Relaxed structures from a DFT study of Si at the coincidence interface of Rh(111) with two sheets of graphene

They can include metastable forms and reference structures, such as a clean host or a free molecule. Learned potentials proposed many of the starting structures, and made any amorphous part.

A slab (C64Rh91Si, net moment 3.2 μB), relaxed in r2SCAN+rVV10 with the first 45 atoms held:
156
Lattice="9.3746 2.3196 0 -6.6962 6.9589 0 0 0 32.23" pbc="T T F"
C -3.356 3.497 9.67
C 5.347 3.485 9.67
C 4 3.873 9.671
C 6.356 4.457 9.671
C 3.663 5.233 9.67
C 4.673 6.205 9.671
C 5.68 2.144 9.925
C 3.005 2.914 9.928
C 7.684 4.075 9.928
C -2.361 4.456 9.925
C 2.336 5.615 9.925
C 4.34 7.546 9.928
C 4.676 1.186 10.109
C 3.344 1.572 10.128
C 7.012 1.767 10.12
C -0.698 2.72 10.128
C 8.012 2.727 10.109
C 1.674 3.304 10.109
C -1.03 4.066 10.109
C 1.343 4.65 10.12
C -2.7 5.798 10.12
C -4.032 6.185 10.109
C 2.008 6.963 10.109
C 3.008 7.923 10.128
C 2.346 0.584 10.385
C 0.992 0.979 10.434
C 0.657 2.349 10.385
C 9.347 2.323 10.385
C -0.012 5.023 10.369
C -0.347 6.391 10.406
C -1.7 6.785 10.369
C 0.67 7.366 10.369
Rh 0.968 2.531 12.643
Rh 9.034 2.502 12.643
Rh -0.329 4.842 12.638
Rh -4.348 7.182 12.643
Rh -1.699 7.15 12.638
Rh 0.985 7.182 12.638
Rh -1.703 2.513 12.715
Rh 3.668 2.546 12.715
Rh 6.334 2.536 12.712
Rh -3.027 4.827 12.712
Rh 5.01 4.845 12.739
Rh 2.348 4.853 12.712
Rh 3.69 7.157 12.715
Si 5.71 4.749 4.262
C 6.354 4.549 6.393
C 4.986 4.944 6.359
C 3.982 3.962 6.505
C 4.66 6.309 6.516
C 5.669 2.228 6.624
C 4.324 2.617 6.607
C -2.022 3.21 6.566
C 6.676 3.186 6.556
C 2.653 4.356 6.61
C -2.363 4.557 6.641
C -3.709 4.946 6.624
C 2.32 5.713 6.633
C 3.325 6.684 6.617
C -0.36 1.461 6.711
C 3.323 1.656 6.723
C 1.983 2.042 6.744
C -0.694 2.817 6.686
C 8.01 2.811 6.681
C 1.651 3.392 6.713
C 0.311 3.783 6.736
C -0.022 5.133 6.746
C -1.363 5.519 6.745
C 0.986 6.098 6.727
C -4.043 6.292 6.735
C 0.648 7.452 6.739
C -0.692 7.841 6.734
C 2.99 8.034 6.719
C 1.649 8.417 6.732
C 0.976 1.075 6.769
C -5.383 6.68 6.752
C -1.7 6.873 6.764
C -3.036 7.26 6.761
Rh 5.012 1.739 14.85
Rh -1.675 4.08 14.85
Rh 0.987 4.06 14.841
Rh -3.033 6.402 14.84
Rh -0.346 6.392 14.841
Rh 2.319 6.397 14.85
Rh 1.006 8.713 14.84
Rh -0.337 1.749 14.86
Rh 2.325 1.746 14.86
Rh 3.661 4.064 14.859
Rh 6.361 4.068 14.859
Rh -5.705 6.401 14.86
Rh 5.008 6.404 14.859
Rh 0.992 0.98 17.024
Rh 3.676 0.979 17.02
Rh -3.028 3.3 17.02
Rh -0.35 3.305 17.02
Rh 2.332 3.3 17.024
Rh 5.011 3.3 17.021
Rh 7.687 3.3 17.023
Rh -4.365 5.617 17.023
Rh -1.687 5.619 17.014
Rh 0.992 5.618 17.014
Rh 3.671 5.617 17.02
Rh -0.347 7.938 17.014
Rh 2.327 7.934 17.02
Rh -1.684 2.524 19.218
Rh 0.991 2.524 19.221
Rh 3.668 2.526 19.219
Rh 6.352 2.523 19.214
Rh 9.031 2.526 19.221
Rh -3.023 4.85 19.214
Rh -0.348 4.845 19.213
Rh 2.328 4.846 19.214
Rh 5.01 4.846 19.211
Rh -4.365 7.168 19.221
Rh -1.686 7.167 19.213
Rh 0.994 7.165 19.213
Rh 3.672 7.169 19.218
Rh -0.347 1.753 21.417
Rh 2.334 1.754 21.417
Rh 5.012 1.754 21.412
Rh -1.685 4.073 21.412
Rh 0.994 4.075 21.413
Rh 3.673 4.074 21.412
Rh 6.35 4.073 21.412
Rh -5.702 6.392 21.417
Rh -3.022 6.392 21.413
Rh -0.346 6.393 21.411
Rh 2.333 6.392 21.413
Rh 5.012 6.391 21.412
Rh 0.993 8.711 21.413
Rh 0.994 0.981 23.585
Rh 3.673 0.98 23.585
Rh -3.024 3.3 23.583
Rh -0.346 3.301 23.585
Rh 2.333 3.301 23.585
Rh 5.011 3.3 23.583
Rh 7.689 3.3 23.585
Rh -4.363 5.62 23.585
Rh -1.684 5.62 23.586
Rh 0.993 5.621 23.586
Rh 3.672 5.62 23.583
Rh -0.346 7.939 23.586
Rh 2.332 7.939 23.585
Rh -1.686 2.528 25.734
Rh 0.993 2.528 25.734
Rh 3.671 2.529 25.734
Rh 6.349 2.528 25.734
Rh 9.028 2.528 25.734
Rh -3.025 4.847 25.734
Rh -0.347 4.847 25.735
Rh 2.332 4.848 25.734
Rh 5.01 4.848 25.733
Rh -4.365 7.167 25.734
Rh -1.687 7.168 25.735
Rh 0.993 7.168 25.735
Rh 3.672 7.167 25.734
